Relaxed structures from a DFT study of these cases:
- methoxo(methyl)bis(methylcyclopentadienyl)hafnium adsorbed on a full inhibitor layer of acetylacetone (enol) (bound by Hacac → C5H7O2* + ½ H2; 2.5 per nm²) on bare Ru(0001)
- the reaction Hf(MeCp)2Me(OMe) → Hf(MeCp)2(OMe)* + Me* (Hf(MeCp)2Me(OMe) = methoxo(methyl)bis(methylcyclopentadienyl)hafnium) at a full inhibitor layer of acetylacetone (enol) (bound by Hacac → C5H7O2* + ½ H2; 2.5 per nm²) on bare Ru(0001)
- the reaction [C5H6O2]H* + Hf(MeCp)2Me(OMe) → [C5H6O2]Hf(MeCp)2(OMe)* + CH4 (Hf(MeCp)2Me(OMe) = methoxo(methyl)bis(methylcyclopentadienyl)hafnium) at a full inhibitor layer of acetylacetone (enol) (bound by Hacac → C5H7O2* + ½ H2; 2.5 per nm²) on bare Ru(0001)
- the reaction Hf(MeCp)2Me(OMe) → C14H19HfO* + H* (by C-H scission; Hf(MeCp)2Me(OMe) = methoxo(methyl)bis(methylcyclopentadienyl)hafnium) at a full inhibitor layer of acetylacetone (enol) (bound by Hacac → C5H7O2* + ½ H2; 2.5 per nm²) on bare Ru(0001)
- methoxo(methyl)bis(methylcyclopentadienyl)hafnium adsorbed on a full inhibitor layer of acetylacetone (enol) (bound by Hacac → C5H7O2* + ½ H2; 2.5 per nm²), less one molecule per cell, on bare Ru(0001)
- the reaction Hf(MeCp)2Me(OMe) → C14H19HfO* + H* (by C-H scission; Hf(MeCp)2Me(OMe) = methoxo(methyl)bis(methylcyclopentadienyl)hafnium) at a full inhibitor layer of acetylacetone (enol) (bound by Hacac → C5H7O2* + ½ H2; 2.5 per nm²), less one molecule per cell, on bare Ru(0001)
- the reaction [C5H6O2]H* + Hf(MeCp)2Me(OMe) → [C5H6O2]Hf(MeCp)2(OMe)* + CH4 (Hf(MeCp)2Me(OMe) = methoxo(methyl)bis(methylcyclopentadienyl)hafnium) at a full inhibitor layer of acetylacetone (enol) (bound by Hacac → C5H7O2* + ½ H2; 2.5 per nm²), less one molecule per cell, on bare Ru(0001)

They can include metastable forms and reference structures, such as a clean host or a free molecule. Learned potentials proposed many of the starting structures, and made any amorphous part.

A slab (C34H48HfO9Ru100), relaxed in r2SCAN+rVV10 with the first 50 atoms held:
192
Lattice="13.485 0 0 -6.7425 11.6784 0 0 0 30" pbc="T T F"
Ru 0 1.557 6
Ru 2.697 1.557 6
Ru 5.394 1.557 6
Ru 8.091 1.557 6
Ru 10.788 1.557 6
Ru -1.349 3.893 6
Ru 1.348 3.893 6
Ru 4.045 3.893 6
Ru 6.742 3.893 6
Ru 9.439 3.893 6
Ru -2.697 6.229 6
Ru 0 6.229 6
Ru 2.697 6.229 6
Ru 5.394 6.229 6
Ru 8.091 6.229 6
Ru -4.046 8.564 6
Ru -1.349 8.564 6
Ru 1.348 8.564 6
Ru 4.045 8.564 6
Ru 6.742 8.564 6
Ru -5.394 10.9 6
Ru -2.697 10.9 6
Ru 0 10.9 6
Ru 2.697 10.9 6
Ru 5.394 10.9 6
Ru 1.348 0.779 8.126
Ru 4.045 0.779 8.126
Ru 6.742 0.779 8.126
Ru 9.439 0.779 8.126
Ru 12.136 0.779 8.126
Ru 0 3.114 8.126
Ru 2.697 3.114 8.126
Ru 5.394 3.114 8.126
Ru 8.091 3.114 8.126
Ru 10.788 3.114 8.126
Ru -1.349 5.45 8.126
Ru 1.348 5.45 8.126
Ru 4.045 5.45 8.126
Ru 6.742 5.45 8.126
Ru 9.439 5.45 8.126
Ru -2.697 7.786 8.126
Ru 0 7.786 8.126
Ru 2.697 7.786 8.126
Ru 5.394 7.786 8.126
Ru 8.091 7.786 8.126
Ru -4.046 10.121 8.126
Ru -1.349 10.121 8.126
Ru 1.348 10.121 8.126
Ru 4.045 10.121 8.126
Ru 6.742 10.121 8.126
Ru 5.392 1.56 10.245
Ru -1.344 3.894 10.249
Ru 1.355 3.896 10.241
Ru 4.041 3.896 10.241
Ru -2.708 6.228 10.249
Ru 2.71 6.224 10.246
Ru 5.397 6.226 10.239
Ru -1.352 8.567 10.247
Ru 1.352 8.573 10.245
Ru 0.012 10.914 10.238
Ru 2.714 10.905 10.225
Ru 2.688 1.547 10.253
Ru 0.001 1.553 10.255
Ru 8.103 1.551 10.263
Ru 10.785 1.553 10.253
Ru 6.749 3.897 10.258
Ru 9.439 3.897 10.256
Ru 0.01 6.22 10.256
Ru 8.089 6.24 10.258
Ru -4.052 8.554 10.256
Ru 4.043 8.558 10.273
Ru 6.743 8.569 10.279
Ru -5.404 10.903 10.26
Ru -2.705 10.905 10.252
Ru 5.384 10.905 10.254
Ru 1.33 0.796 12.341
Ru 4.028 0.826 12.315
Ru 6.701 0.779 12.291
Ru 12.144 0.771 12.287
Ru -0.011 3.112 12.273
Ru 2.695 3.12 12.264
Ru 5.401 3.115 12.258
Ru 8.09 3.11 12.324
Ru 10.839 3.106 12.276
Ru -1.331 5.431 12.27
Ru 6.748 5.428 12.278
Ru 9.474 5.424 12.349
Ru -2.655 7.775 12.292
Ru -0.014 7.789 12.251
Ru 2.677 7.813 12.302
Ru 5.379 7.773 12.328
Ru -4.034 10.116 12.289
Ru -1.347 10.126 12.255
Ru 1.311 10.101 12.315
Ru 4.069 10.133 12.289
Ru 6.681 10.146 12.303
Ru 1.307 5.464 12.361
Ru 8.062 7.824 12.42
Ru 9.501 0.807 12.469
Ru 4.098 5.375 12.45
O 6.781 0.622 14.392
C 4.812 5.818 14.442
C 2.331 6.279 14.449
O 2.599 7.586 14.407
O -2.781 7.711 14.409
O -4.133 9.765 14.448
C 0.81 10.044 14.449
C 1.059 11.447 14.44
O 1.472 1.009 14.478
C 3.852 1.042 14.489
C 9.398 1.717 14.466
O 8.295 2.617 14.515
C 3.457 5.372 14.531
C 9.778 5.52 14.518
C 0.987 5.824 14.518
C -3.869 6.935 14.465
O 5.064 7.219 14.524
C 8.184 8.986 14.45
H -3.384 9.059 14.539
H 6.735 10.618 14.546
H -2.804 11.626 14.487
C 9.135 0.315 14.566
H 7.497 1.994 14.583
H 11.056 3.135 14.645
H 6.861 5.065 14.601
H 4.125 7.61 14.594
C 8.327 7.579 14.568
H -0.222 9.768 14.684
H -2.71 5.213 14.825
H 0.258 6.589 14.773
H 3.264 4.384 14.934
H 1.556 9.387 14.883
C 2.578 1.443 15.006
H 4.697 1.483 15.009
H 0.795 4.853 14.961
H 8.982 4.938 14.977
H 7.505 7.028 14.999
H 3.159 11.351 14.985
H 5.605 3.964 15.148
C 5.888 5.019 15.117
C 7.048 9.714 15.098
C 10.596 2.282 15.164
H 6.194 9.057 15.232
H 11.366 1.518 15.258
H 0.368 1.848 15.293
O 0.133 2.493 16.029
C 2.483 2.33 16.126
H 6.04 5.385 16.141
H -1.526 6.887 16.089
H 7.397 10.082 16.072
H 10.307 2.633 16.162
H 3.394 2.615 16.634
C 1.292 2.823 16.589
H -3.743 10.706 16.609
H -1.067 10.719 16.583
H 0.327 8.635 16.922
C -1.145 6.972 17.097
H 10.281 5.152 17.308
H 8.248 6.309 17.283
H 0.674 4.692 17.392
H 7.393 7.856 17.419
C -0.185 7.914 17.541
C -1.691 10.742 17.464
C -3.105 10.771 17.479
C 1.168 3.772 17.723
O -4.076 7.921 17.826
C 8.196 7.246 17.853
H 2.14 4.017 18.144
H -2.026 4.113 18.106
C -2.547 5.074 18.175
C -1.575 6.206 18.209
H 0.535 3.342 18.503
Hf -2.403 8.582 18.538
H -5.559 10.105 18.816
C -3.544 10.847 18.818
C -1.244 10.818 18.806
H 7.916 6.999 18.886
C -0.029 7.747 18.934
H 1.316 0.177 18.986
H 10.317 5.048 19.073
H -0.216 10.822 19.134
C -0.887 6.698 19.343
C -4.967 10.904 19.269
H 0.62 8.322 19.578
C -2.385 10.87 19.638
H -1.004 6.337 20.354
H -5.043 10.804 20.352
C -3.083 8.149 20.641
H -3.368 7.092 20.709
H -2.386 10.916 20.716
H -3.976 8.739 20.873
H -2.354 8.336 21.436

A slab (C34H48HfO9Ru100), relaxed in r2SCAN+rVV10 with the first 50 atoms held:
192
Lattice="13.485 0 0 -6.7425 11.6784 0 0 0 30" pbc="T T F"
Ru 0 1.557 6
Ru 2.697 1.557 6
Ru 5.394 1.557 6
Ru 8.091 1.557 6
Ru 10.788 1.557 6
Ru -1.349 3.893 6
Ru 1.348 3.893 6
Ru 4.045 3.893 6
Ru 6.742 3.893 6
Ru 9.439 3.893 6
Ru -2.697 6.229 6
Ru 0 6.229 6
Ru 2.697 6.229 6
Ru 5.394 6.229 6
Ru 8.091 6.229 6
Ru -4.046 8.564 6
Ru -1.349 8.564 6
Ru 1.348 8.564 6
Ru 4.045 8.564 6
Ru 6.742 8.564 6
Ru -5.394 10.9 6
Ru -2.697 10.9 6
Ru 0 10.9 6
Ru 2.697 10.9 6
Ru 5.394 10.9 6
Ru 1.348 0.779 8.126
Ru 4.045 0.779 8.126
Ru 6.742 0.779 8.126
Ru 9.439 0.779 8.126
Ru 12.136 0.779 8.126
Ru 0 3.114 8.126
Ru 2.697 3.114 8.126
Ru 5.394 3.114 8.126
Ru 8.091 3.114 8.126
Ru 10.788 3.114 8.126
Ru -1.349 5.45 8.126
Ru 1.348 5.45 8.126
Ru 4.045 5.45 8.126
Ru 6.742 5.45 8.126
Ru 9.439 5.45 8.126
Ru -2.697 7.786 8.126
Ru 0 7.786 8.126
Ru 2.697 7.786 8.126
Ru 5.394 7.786 8.126
Ru 8.091 7.786 8.126
Ru -4.046 10.121 8.126
Ru -1.349 10.121 8.126
Ru 1.348 10.121 8.126
Ru 4.045 10.121 8.126
Ru 6.742 10.121 8.126
Ru 2.682 1.555 10.24
Ru 5.398 1.561 10.238
Ru 1.358 3.894 10.247
Ru -2.706 6.226 10.249
Ru 2.709 6.22 10.247
Ru 5.398 6.227 10.238
Ru -1.348 8.566 10.248
Ru 1.352 8.572 10.245
Ru -2.701 10.889 10.241
Ru 0.013 10.91 10.236
Ru 2.715 10.905 10.225
Ru 0 1.553 10.253
Ru 8.102 1.552 10.26
Ru 10.784 1.55 10.254
Ru -1.343 3.892 10.254
Ru 4.033 3.9 10.252
Ru 6.749 3.897 10.257
Ru 9.441 3.896 10.257
Ru 0.011 6.216 10.259
Ru 8.092 6.24 10.261
Ru -4.051 8.554 10.255
Ru 4.042 8.558 10.269
Ru 6.744 8.568 10.276
Ru -5.402 10.904 10.262
Ru 5.383 10.901 10.252
Ru 1.307 0.787 12.337
Ru 4.038 0.789 12.275
Ru 6.701 0.782 12.281
Ru 12.141 0.766 12.284
Ru 2.733 3.047 12.333
Ru -0.011 3.106 12.274
Ru 5.41 3.122 12.251
Ru 8.089 3.115 12.319
Ru 10.844 3.103 12.282
Ru -1.327 5.432 12.273
Ru 6.749 5.431 12.279
Ru 9.476 5.425 12.349
Ru -2.652 7.778 12.293
Ru -0.006 7.779 12.253
Ru 2.674 7.813 12.3
Ru 5.378 7.782 12.321
Ru -4.028 10.118 12.291
Ru -1.348 10.131 12.258
Ru 1.305 10.105 12.311
Ru 4.068 10.135 12.287
Ru 6.682 10.141 12.302
Ru 4.098 5.394 12.449
Ru 1.311 5.46 12.36
Ru 8.067 7.821 12.41
Ru 9.487 0.809 12.471
H 3.998 0.828 14.142
C 3.603 1.922 14.174
O 6.733 0.661 14.386
C 4.838 5.891 14.439
O 2.579 7.614 14.404
O -2.767 7.716 14.404
C 0.748 10.078 14.429
C 1.009 11.48 14.432
O 1.427 1.026 14.47
C 9.351 1.741 14.46
O 8.252 2.643 14.504
C 3.496 5.426 14.531
C 9.772 5.534 14.515
C 1.019 5.793 14.533
C 2.344 6.301 14.452
C -3.863 6.953 14.453
O 5.063 7.296 14.508
C 8.213 9.022 14.465
H -3.359 9.094 14.542
O -4.108 9.794 14.45
C 9.087 0.342 14.569
H 7.452 2.022 14.573
H 11.015 3.153 14.602
H 6.897 5.15 14.567
C 8.341 7.613 14.561
H 4.12 7.672 14.582
H -0.297 9.832 14.641
H 6.783 10.661 14.581
H 4.37 2.48 14.716
H -2.716 5.229 14.824
H 0.254 6.513 14.815
C 2.346 1.854 14.881
H 3.32 4.437 14.925
H 1.465 9.408 14.895
H 0.899 4.808 14.974
H 8.975 4.963 14.982
H 7.516 7.074 15
H 3.105 11.377 14.998
C 10.553 2.309 15.139
C 5.939 5.126 15.113
C 7.079 9.744 15.117
H 11.315 1.542 15.238
H 5.672 4.074 15.209
H 6.218 9.093 15.226
H 0.235 1.39 15.474
H -0.944 8.266 15.904
C 2.107 2.621 16.063
H 10.28 2.679 16.135
H 6.123 5.54 16.113
H 7.431 10.069 16.105
O -0.122 1.898 16.266
H -3.681 11.199 16.274
H -1.003 11.079 16.377
H 2.913 3.203 16.486
C 0.89 2.646 16.686
H -2.593 6.405 16.864
C -0.987 7.944 16.931
C -1.664 11.208 17.221
C -3.075 11.307 17.162
H 8.696 6.659 17.376
C -1.853 6.943 17.439
H 7.334 7.795 17.415
H -0.126 4.311 17.508
C 0.559 3.522 17.837
O -4.315 8.639 17.767
C 8.3 7.555 17.876
H 0.585 9.155 17.939
C -0.181 8.398 18.003
H -5.66 11.405 18.022
H 1.449 3.992 18.25
Hf -2.541 9.179 18.4
C -3.571 11.502 18.471
H 0.046 2.95 18.613
C -1.279 11.358 18.576
C -1.614 6.794 18.82
H 8.116 7.302 18.929
C -5.004 11.667 18.853
H -0.27 11.332 18.959
H 1.529 1.026 19.129
C -0.586 7.714 19.167
C -2.452 11.526 19.344
H 10.178 5.654 19.501
H -1.763 4.816 19.614
C -2.247 5.79 19.726
H -5.273 11.041 19.706
H -0.185 7.851 20.162
H -2.495 11.651 20.415
C -3.123 8.911 20.561
H -3.519 7.9 20.703
H -2.157 6.084 20.771
H -3.921 9.606 20.838
H -2.317 9.042 21.29

A slab (C20H28O8Ru100), relaxed in r2SCAN+rVV10 with the first 50 atoms held:
156
Lattice="13.485 0 0 -6.7425 11.6784 0 0 0 27.5" pbc="T T F"
Ru 0 1.557 6
Ru 2.697 1.557 6
Ru 5.394 1.557 6
Ru 8.091 1.557 6
Ru 10.788 1.557 6
Ru -1.349 3.893 6
Ru 1.348 3.893 6
Ru 4.045 3.893 6
Ru 6.742 3.893 6
Ru 9.439 3.893 6
Ru -2.697 6.229 6
Ru 0 6.229 6
Ru 2.697 6.229 6
Ru 5.394 6.229 6
Ru 8.091 6.229 6
Ru -4.046 8.564 6
Ru -1.349 8.564 6
Ru 1.348 8.564 6
Ru 4.045 8.564 6
Ru 6.742 8.564 6
Ru -5.394 10.9 6
Ru -2.697 10.9 6
Ru 0 10.9 6
Ru 2.697 10.9 6
Ru 5.394 10.9 6
Ru 1.348 0.779 8.126
Ru 4.045 0.779 8.126
Ru 6.742 0.779 8.126
Ru 9.439 0.779 8.126
Ru 12.136 0.779 8.126
Ru 0 3.114 8.126
Ru 2.697 3.114 8.126
Ru 5.394 3.114 8.126
Ru 8.091 3.114 8.126
Ru 10.788 3.114 8.126
Ru -1.349 5.45 8.126
Ru 1.348 5.45 8.126
Ru 4.045 5.45 8.126
Ru 6.742 5.45 8.126
Ru 9.439 5.45 8.126
Ru -2.697 7.786 8.126
Ru 0 7.786 8.126
Ru 2.697 7.786 8.126
Ru 5.394 7.786 8.126
Ru 8.091 7.786 8.126
Ru -4.046 10.121 8.126
Ru -1.349 10.121 8.126
Ru 1.348 10.121 8.126
Ru 4.045 10.121 8.126
Ru 6.742 10.121 8.126
Ru -0.001 1.554 10.25
Ru 2.682 1.556 10.238
Ru 5.399 1.561 10.237
Ru 1.358 3.896 10.247
Ru 2.709 6.219 10.247
Ru 5.398 6.227 10.239
Ru -1.349 8.565 10.25
Ru 1.351 8.573 10.246
Ru -2.7 10.889 10.242
Ru 0.013 10.911 10.237
Ru 2.715 10.904 10.225
Ru 10.784 1.55 10.253
Ru 8.103 1.552 10.26
Ru -1.342 3.892 10.253
Ru 4.032 3.899 10.251
Ru 6.75 3.897 10.257
Ru 9.441 3.898 10.257
Ru -2.707 6.228 10.251
Ru 0.011 6.217 10.26
Ru 8.093 6.241 10.262
Ru -4.051 8.554 10.257
Ru 4.043 8.557 10.27
Ru 6.745 8.565 10.278
Ru -5.402 10.901 10.26
Ru 5.382 10.901 10.253
Ru 5.412 3.123 12.249
Ru 1.309 0.783 12.325
Ru 4.037 0.791 12.271
Ru 6.701 0.784 12.283
Ru 12.138 0.771 12.283
Ru 2.73 3.045 12.333
Ru -0.011 3.105 12.274
Ru 8.091 3.115 12.319
Ru 10.844 3.102 12.279
Ru -1.328 5.429 12.273
Ru 6.751 5.43 12.279
Ru -2.651 7.778 12.297
Ru -0.006 7.78 12.254
Ru 2.674 7.812 12.299
Ru 5.377 7.778 12.322
Ru -4.025 10.12 12.29
Ru -1.346 10.133 12.259
Ru 1.303 10.105 12.313
Ru 4.064 10.135 12.287
Ru 6.682 10.14 12.304
Ru 9.479 5.426 12.351
Ru 1.309 5.46 12.365
Ru 8.072 7.821 12.422
Ru 9.488 0.807 12.473
Ru 4.097 5.391 12.451
H 3.996 0.847 14.133
C 3.57 1.929 14.172
O 6.729 0.667 14.391
C 4.832 5.884 14.439
O 2.576 7.608 14.403
O -2.751 7.732 14.414
C 0.732 10.078 14.435
H 6.691 10.603 14.448
C 0.999 11.48 14.438
O 1.426 0.963 14.451
C 9.357 1.733 14.463
O 8.26 2.639 14.504
C 3.488 5.418 14.534
C 9.791 5.547 14.517
C 1.011 5.792 14.543
C 2.338 6.296 14.454
C -3.843 6.967 14.465
O 5.059 7.288 14.512
C 8.221 9.029 14.453
H -3.351 9.114 14.541
O -4.103 9.81 14.459
C 9.082 0.334 14.568
H 7.458 2.02 14.57
H 10.993 3.164 14.633
H 6.893 5.153 14.564
C 8.355 7.621 14.576
H 4.115 7.665 14.583
H 4.321 2.5 14.723
H -0.304 9.825 14.678
H -2.699 5.244 14.836
H 0.247 6.52 14.813
C 2.319 1.805 14.883
H 3.312 4.429 14.93
H 1.463 9.415 14.887
H 0.885 4.809 14.988
H 8.994 4.976 14.986
H 7.533 7.08 15.02
H 3.097 11.364 14.997
C 5.935 5.117 15.108
C 7.06 9.751 15.056
H 11.333 1.545 15.233
C 10.555 2.3 15.153
H 5.673 4.062 15.191
H 6.236 9.068 15.24
H 0.279 1.143 15.526
H 7.392 10.212 15.994
C 2.059 2.513 16.096
H 6.115 5.522 16.113
H 10.273 2.639 16.158
O -0.072 1.55 16.377
H 2.823 3.158 16.507
C 0.886 2.372 16.786
H -0.304 3.754 17.858
C 0.56 3.107 18.033
H 1.396 3.716 18.367
H 0.281 2.403 18.82

A slab (C34H48HfO9Ru100), relaxed in r2SCAN+rVV10 with the first 50 atoms held:
192
Lattice="13.485 0 0 -6.7425 11.6784 0 0 0 30" pbc="T T F"
Ru 0 1.557 6
Ru 2.697 1.557 6
Ru 5.394 1.557 6
Ru 8.091 1.557 6
Ru 10.788 1.557 6
Ru -1.349 3.893 6
Ru 1.348 3.893 6
Ru 4.045 3.893 6
Ru 6.742 3.893 6
Ru 9.439 3.893 6
Ru -2.697 6.229 6
Ru 0 6.229 6
Ru 2.697 6.229 6
Ru 5.394 6.229 6
Ru 8.091 6.229 6
Ru -4.046 8.564 6
Ru -1.349 8.564 6
Ru 1.348 8.564 6
Ru 4.045 8.564 6
Ru 6.742 8.564 6
Ru -5.394 10.9 6
Ru -2.697 10.9 6
Ru 0 10.9 6
Ru 2.697 10.9 6
Ru 5.394 10.9 6
Ru 1.348 0.779 8.126
Ru 4.045 0.779 8.126
Ru 6.742 0.779 8.126
Ru 9.439 0.779 8.126
Ru 12.136 0.779 8.126
Ru 0 3.114 8.126
Ru 2.697 3.114 8.126
Ru 5.394 3.114 8.126
Ru 8.091 3.114 8.126
Ru 10.788 3.114 8.126
Ru -1.349 5.45 8.126
Ru 1.348 5.45 8.126
Ru 4.045 5.45 8.126
Ru 6.742 5.45 8.126
Ru 9.439 5.45 8.126
Ru -2.697 7.786 8.126
Ru 0 7.786 8.126
Ru 2.697 7.786 8.126
Ru 5.394 7.786 8.126
Ru 8.091 7.786 8.126
Ru -4.046 10.121 8.126
Ru -1.349 10.121 8.126
Ru 1.348 10.121 8.126
Ru 4.045 10.121 8.126
Ru 6.742 10.121 8.126
Ru 2.678 1.552 10.235
Ru 5.387 1.559 10.217
Ru 1.355 3.889 10.246
Ru 4.026 3.899 10.241
Ru 6.748 3.9 10.239
Ru 9.444 3.898 10.247
Ru -2.704 6.225 10.246
Ru 0.009 6.214 10.25
Ru 2.703 6.224 10.244
Ru 5.393 6.225 10.231
Ru 1.362 8.576 10.248
Ru -5.393 10.898 10.248
Ru -2.7 10.885 10.244
Ru 0.016 10.909 10.233
Ru -0.012 1.55 10.252
Ru 8.109 1.549 10.265
Ru 10.777 1.537 10.256
Ru -1.349 3.888 10.255
Ru 8.094 6.242 10.257
Ru -4.049 8.556 10.255
Ru -1.349 8.568 10.251
Ru 4.046 8.57 10.305
Ru 6.744 8.569 10.273
Ru 2.733 10.907 10.254
Ru 5.388 10.893 10.251
Ru 5.394 3.125 12.223
Ru 0.004 7.777 12.245
Ru 1.276 0.787 12.318
Ru 4.013 0.793 12.26
Ru 6.666 0.823 12.273
Ru 12.107 0.762 12.289
Ru 2.726 3.04 12.325
Ru -0.032 3.088 12.271
Ru 8.085 3.136 12.288
Ru 10.831 3.098 12.281
Ru -1.333 5.428 12.267
Ru 1.295 5.438 12.348
Ru 6.75 5.429 12.259
Ru 9.482 5.428 12.342
Ru 5.401 7.712 12.349
Ru -2.643 7.77 12.28
Ru 2.65 7.791 12.309
Ru -4.025 10.119 12.299
Ru -1.304 10.134 12.29
Ru 1.291 10.126 12.291
Ru 6.749 10.156 12.295
Ru 4.078 5.382 12.417
Ru 8.101 7.808 12.399
Ru 9.433 0.836 12.528
Ru 4.059 10.079 12.534
H 5.457 9.329 13.283
H 3.846 0.735 14.117
C 3.536 1.85 14.189
O 2.388 7.576 14.349
C 0.302 10.306 14.258
C 7.403 0.034 14.393
O 6.44 0.942 14.383
O 1.281 1.151 14.435
C 4.792 5.77 14.414
C 2.237 6.272 14.416
O 5.25 7.094 14.449
O -2.666 7.687 14.4
H -0.795 10.176 14.425
C 9.138 1.874 14.473
H 7.264 2.274 14.536
O 8.099 2.842 14.455
C 3.413 5.409 14.485
C 9.806 5.535 14.51
C 0.935 5.695 14.522
C -3.783 6.954 14.451
C -5.109 9.069 14.532
H -3.195 9.06 14.511
O -3.926 9.793 14.476
C 8.756 0.511 14.581
H 6.814 5.013 14.604
C 8.443 7.653 14.564
H 4.329 2.341 14.748
H 10.891 3.153 14.665
C 3.812 9.928 14.722
H -2.695 5.2 14.83
H 0.138 6.387 14.789
H 0.84 9.559 14.84
H 7.129 10.794 14.842
C 2.277 1.865 14.877
H 5.559 3.808 14.883
H 3.212 4.415 14.863
H 2.74 9.871 14.855
H 0.853 4.706 14.958
C 5.814 4.857 15.037
H 8.985 4.996 14.975
H 7.588 7.127 14.973
H 4.683 7.801 14.977
H 4.228 10.906 14.968
H 2.682 11.551 15.121
C 10.345 2.367 15.203
H 11.046 1.548 15.342
H 0.046 1.852 15.29
C 7.329 9.813 15.279
H 6.411 9.244 15.351
O 4.362 8.991 15.661
O -0.243 2.402 16.073
C 2.105 2.61 16.09
H 5.898 5.033 16.116
H 10.066 2.777 16.182
H -5.758 9.992 16.289
H 5.568 11.656 16.447
C 0.878 2.85 16.635
H 2.977 3.027 16.575
H 3.73 6.227 16.695
H 6.306 7.011 16.943
H 1.618 8.253 16.941
H 9.738 0.409 17.133
H 1.518 10.011 17.107
C 5.108 11.431 17.396
H 0.056 4.547 17.593
C 4.19 6.657 17.572
C 1.895 9.099 17.583
C 5.538 7.076 17.701
Hf 4.134 9.136 17.672
C 3.764 11.653 17.755
C 0.646 3.664 17.854
H 1.586 3.982 18.301
H 1.357 8.985 18.529
H 6.795 10.533 18.533
C 5.755 10.815 18.491
H 0.066 3.091 18.582
C 3.527 6.966 18.778
H 7.741 8.332 18.816
H 2.484 6.794 18.988
C 5.721 7.626 18.991
C 3.567 11.204 19.087
H 1.434 11.33 19.251
C 4.804 10.695 19.539
C 4.464 7.572 19.647
C 7.027 8.036 19.586
C 2.318 11.353 19.888
H 7.466 7.194 20.13
H 6.921 8.859 20.294
H 9.064 0.631 20.419
H 4.989 10.287 20.521
H 2.22 10.562 20.634
H 4.265 7.916 20.652
